Relaxed surfaces of SbAs3In4 (Cmcm)

Miller indices refer to the conventional cell with roughly a = 10.8 Å, b = 10.8 Å, c = 8.7 Å. A slab's termination, or an adsorbate's site, needn't be the most stable one. Unless it was free, the lattice is the bulk crystal's, which may come from another functional.

A (110) slab (12 As, 16 In and 4 Sb atoms), relaxed in r2SCAN+rVV10:
32
Lattice="7.5482 0 0 0 8.7804 0 0 0 26.8388" pbc="T T F"
Sb 6.09 2.195 6.893
As 6.17 6.585 7.119
In 1.128 2.195 7.839
In 1.031 6.585 8.004
As 2.507 4.402 8.235
As 2.507 8.769 8.235
In 5.294 4.454 8.374
In 5.294 8.716 8.374
In 2.538 0.105 10.917
In 2.538 4.285 10.917
As 5.183 0.015 11.045
As 5.183 4.376 11.045
As 1.396 2.195 12.002
In 6.258 2.195 12.036
Sb 1.368 6.585 11.976
In 6.08 6.585 12.153
In 1.469 2.195 14.685
In 1.291 6.585 14.803
As 6.152 6.585 14.836
Sb 6.18 2.195 14.863
As 2.366 4.405 15.794
As 2.366 8.766 15.794
In 5.01 4.496 15.922
In 5.01 8.675 15.922
In 2.254 0.064 18.465
In 2.254 4.326 18.465
As 5.041 0.012 18.604
As 5.041 4.378 18.604
In 6.517 2.195 18.835
In 6.42 6.585 19
As 1.378 2.195 19.72
Sb 1.458 6.585 19.946

A (110) slab (12 As, 16 In and 4 Sb atoms), relaxed in r2SCAN+rVV10:
32
Lattice="7.5482 0 0 0 8.7804 0 0 0 26.8382" pbc="T T F"
As 5.356 0 7.054
As 5.356 4.39 7.054
In 2.932 0.099 7.849
In 2.932 4.291 7.849
Sb 1.377 6.585 8.128
As 1.436 2.195 8.231
In 6.16 2.195 8.302
In 5.995 6.585 8.403
In 1.479 2.195 10.917
In 1.306 6.585 10.99
Sb 6.216 2.195 11.137
As 6.185 6.585 11.096
As 2.431 4.408 11.975
As 2.431 8.763 11.975
In 5.09 4.497 12.212
In 5.09 8.674 12.212
In 2.272 0.107 14.627
In 2.272 4.283 14.627
As 4.931 0.018 14.863
As 4.931 4.373 14.863
As 1.177 2.195 15.742
Sb 1.146 6.585 15.701
In 6.057 2.195 15.848
In 5.883 6.585 15.921
In 1.368 2.195 18.435
In 1.202 6.585 18.537
As 5.926 6.585 18.607
Sb 5.985 2.195 18.71
In 4.431 4.49 18.989
In 4.431 8.681 18.989
As 2.006 0 19.784
As 2.006 4.39 19.784

A (221) slab (18 As, 24 In and 6 Sb atoms), relaxed in r2SCAN+rVV10:
48
Lattice="7.5482 0 0 0.1857 19.1135 0 0 0 23.9266" pbc="T T F"
As 6.343 0.54 7.063
As 2.637 17.029 7.142
As 5.29 12.142 7.775
In 5.089 17.662 7.783
In 1.204 0.05 7.934
Sb 1.626 9.263 7.859
Sb 6.196 4.615 8.401
In 6.579 10.053 8.585
In 2.865 11.643 8.603
As 2.589 2.084 8.9
In 5.364 2.004 9.049
In 1.188 4.233 9.425
In 2.713 15.927 9.568
In 6.377 13.527 9.747
As 1.546 13.566 9.776
As 5.387 15.985 9.812
In 5.167 5.972 10.617
In 1.399 8.451 10.585
As 6.232 8.434 10.679
As 2.472 6.038 10.812
In 2.609 1.111 11.404
As 5.269 0.976 11.527
Sb 1.645 17.652 11.518
In 6.358 17.591 11.664
In 1.561 12.569 12.262
As 2.465 10.071 12.4
Sb 6.274 12.508 12.408
In 5.124 9.935 12.523
As 5.262 5.008 13.115
As 1.502 2.612 13.248
In 6.335 2.595 13.342
In 2.567 5.074 13.309
As 2.532 14.174 14.114
In 1.542 16.632 14.18
As 6.373 16.593 14.151
In 5.206 14.233 14.358
In 6.545 6.813 14.501
In 2.37 9.042 14.878
As 5.145 8.962 15.027
In 1.155 0.993 15.342
In 5.054 18.517 15.323
Sb 1.538 6.431 15.526
In 6.53 10.996 15.992
Sb 6.108 1.783 16.068
In 2.831 12.497 16.144
As 2.63 18.018 16.152
As 5.282 13.131 16.785
As 1.39 10.507 16.863

A (332) slab (30 As, 40 In and 10 Sb atoms), relaxed in r2SCAN+rVV10:
80
Lattice="7.5482 0 0 0.3714 30.3583 0 0 0 25.467" pbc="T T F"
Sb 1.885 28.933 6.932
As 2.478 6.291 7.124
As 5.15 1.448 7.209
As 6.366 8.913 7.323
In 6.862 29.671 7.746
In 4.933 6.854 7.816
In 2.73 0.841 7.973
In 1.221 8.322 8.138
Sb 1.615 17.479 9.043
Sb 6.201 12.785 9.094
As 2.601 25.197 9.075
In 6.226 2.568 9.347
As 5.27 20.351 9.261
As 1.396 2.596 9.365
In 2.553 4.955 9.428
As 2.601 10.214 9.352
In 5.378 10.121 9.472
In 1.795 27.665 9.508
As 6.607 27.8 9.647
As 5.223 4.99 9.673
In 6.569 18.194 9.849
In 5.017 25.753 9.762
In 2.841 19.778 10.028
In 1.191 12.296 10.081
In 5.156 13.899 11.436
In 6.353 21.533 11.364
As 1.525 21.561 11.409
In 2.663 23.953 11.427
As 2.781 29.204 11.454
Sb 1.488 6.407 11.583
In 1.441 1.305 11.707
In 6.202 6.34 11.707
In 2.635 8.975 11.735
As 2.464 13.941 11.655
As 6.21 16.345 11.739
In 1.376 16.359 11.658
As 5.342 23.969 11.695
In 5.451 29.043 11.687
As 5.293 8.837 11.828
Sb 6.165 1.252 11.869
As 2.44 17.77 13.639
Sb 1.569 25.355 13.598
As 1.524 10.262 13.728
In 5.099 17.632 13.732
As 2.392 2.638 13.772
In 6.358 10.248 13.809
As 5.27 12.666 13.812
In 1.532 20.267 13.76
In 6.293 25.302 13.76
In 2.655 27.922 13.78
Sb 6.246 20.2 13.884
In 5.071 2.654 14.04
In 2.578 12.708 14.031
As 5.325 27.762 14.013
As 6.209 5.046 14.058
In 1.381 5.074 14.103
In 4.893 6.829 15.439
In 6.543 14.311 15.386
In 1.165 8.413 15.618
In 2.717 0.854 15.705
As 2.511 21.617 15.794
As 1.498 29.165 15.82
In 2.356 16.486 15.995
In 5.181 21.652 16.039
In 6.31 29.301 15.959
As 5.133 16.393 16.115
In 1.508 24.04 16.12
As 6.338 24.011 16.102
As 2.463 6.256 16.206
As 5.133 1.41 16.392
Sb 6.119 9.128 16.424
Sb 1.533 13.822 16.373
In 6.513 18.285 17.329
In 5.003 25.766 17.494
In 2.801 19.753 17.651
In 1.243 27.294 17.721
As 1.368 17.694 18.144
As 5.256 20.316 18.344
As 2.583 25.159 18.258
Sb 6.22 28.032 18.535

A (111) slab (12 As, 16 In and 4 Sb atoms), relaxed in r2SCAN+rVV10:
32
Lattice="7.5482 0 0 0.1857 11.5774 0 0 0 25.0196" pbc="T T F"
Sb 1.687 10.626 6.88
As 5.132 1.823 7.651
In 6.662 11.206 7.807
In 2.707 1.104 8.301
As 2.419 6.552 8.334
In 4.839 6.982 9.095
In 1.608 8.908 9.183
As 6.419 9.02 9.336
In 6.204 2.565 9.95
As 1.378 2.578 9.993
In 2.495 4.926 10.438
As 5.176 4.895 10.694
As 2.582 10.051 11.386
In 5.254 9.863 11.567
In 1.42 0.854 12.047
Sb 6.142 0.79 12.179
Sb 1.406 5.869 12.841
In 6.128 5.805 12.973
In 2.479 8.373 13.452
As 5.152 8.186 13.634
As 2.373 1.764 14.325
In 5.053 1.733 14.582
As 6.171 4.081 15.027
In 1.345 4.094 15.07
As 1.315 9.216 15.684
In 6.126 9.329 15.837
In 2.895 11.254 15.924
As 5.129 0.107 16.686
In 4.841 5.555 16.718
In 1.072 7.03 17.212
As 2.416 4.836 17.369
Sb 6.046 7.611 18.139
